Relaxed crystal structures

Nd2PdTe3 (Pnma), relaxed in r2SCAN+rVV10:
{"group": "Pnma", "cell": {"a": 12.546, "b": 4.423, "c": 12.142}, "sites": [["Nd", "4c", 0.0339, 0.25, 0.1878], ["Nd", "4c", 0.2028, 0.25, 0.4875], ["Pd", "4c", 0.2883, 0.25, 0.7489], ["Te", "4c", 0.1154, 0.25, 0.9362], ["Te", "4c", 0.3024, 0.25, 0.1811], ["Te", "4c", 0.4582, 0.25, 0.8794]]}

NdAsTe (Pnma), relaxed in r2SCAN+rVV10:
{"group": "Pnma", "cell": {"a": 7.732, "b": 4.119, "c": 10.176}, "sites": [["Nd", "4c", 0.2268, 0.25, 0.1581], ["As", "4c", 0.0919, 0.25, 0.4615], ["Te", "4c", 0.0893, 0.25, 0.8516]]}

LaNdTe3 (Pnma), relaxed in r2SCAN+rVV10:
{"group": "Pnma", "cell": {"a": 8.415, "b": 4.518, "c": 17.564}, "sites": [["La", "4c", 0.134, 0.25, 0.2021], ["Nd", "4c", 0.2687, 0.25, 0.957], ["Te", "4c", 0.0034, 0.25, 0.3916], ["Te", "4c", 0.1542, 0.25, 0.782], ["Te", "4c", 0.3789, 0.25, 0.5652]]}

LaNdTe3 (Pnma), relaxed in r2SCAN+rVV10:
{"group": "Pnma", "cell": {"a": 12.377, "b": 4.488, "c": 11.987}, "sites": [["Nd", "4c", 0.9856, 0.25, 0.313], ["La", "4c", 0.3039, 0.25, 0.4987], ["Te", "4c", 0.0429, 0.25, 0.8736], ["Te", "4c", 0.8826, 0.25, 0.5571], ["Te", "4c", 0.2279, 0.25, 0.2016]]}

CaNd2Te4 (I-42d), relaxed in r2SCAN+rVV10:
{"group": "I-42d", "cell": {"a": 9.491, "c": 9.612}, "sites": [["Ca", "4a", 0, 0, 0], ["Nd", "8d", 0.3756, 0.25, 0.125], ["Te", "16e", 0.0737, 0.1795, 0.3042]]}

NdGaTe2 (P21/m), relaxed in r2SCAN+rVV10:
{"group": "P2_1/m", "cell": {"a": 6.222, "b": 4.404, "c": 8.789, "beta": 110.42}, "sites": [["Nd", "2e", 0.1304, 0.25, 0.2898], ["Ga", "2e", 0.2636, 0.25, 0.8096], ["Te", "2e", 0.703, 0.25, 0.4235], ["Te", "2e", 0.7256, 0.25, 0.929]]}

NdGaTe2 (Cmcm), relaxed in r2SCAN+rVV10:
{"group": "Cmcm", "cell": {"a": 4.39, "b": 26.483, "c": 4.349}, "sites": [["Nd", "4c", 0, 0.3288, 0.25], ["Ga", "4c", 0, 0.0202, 0.25], ["Te", "4c", 0, 0.5822, 0.25], ["Te", "4c", 0, 0.204, 0.25]]}
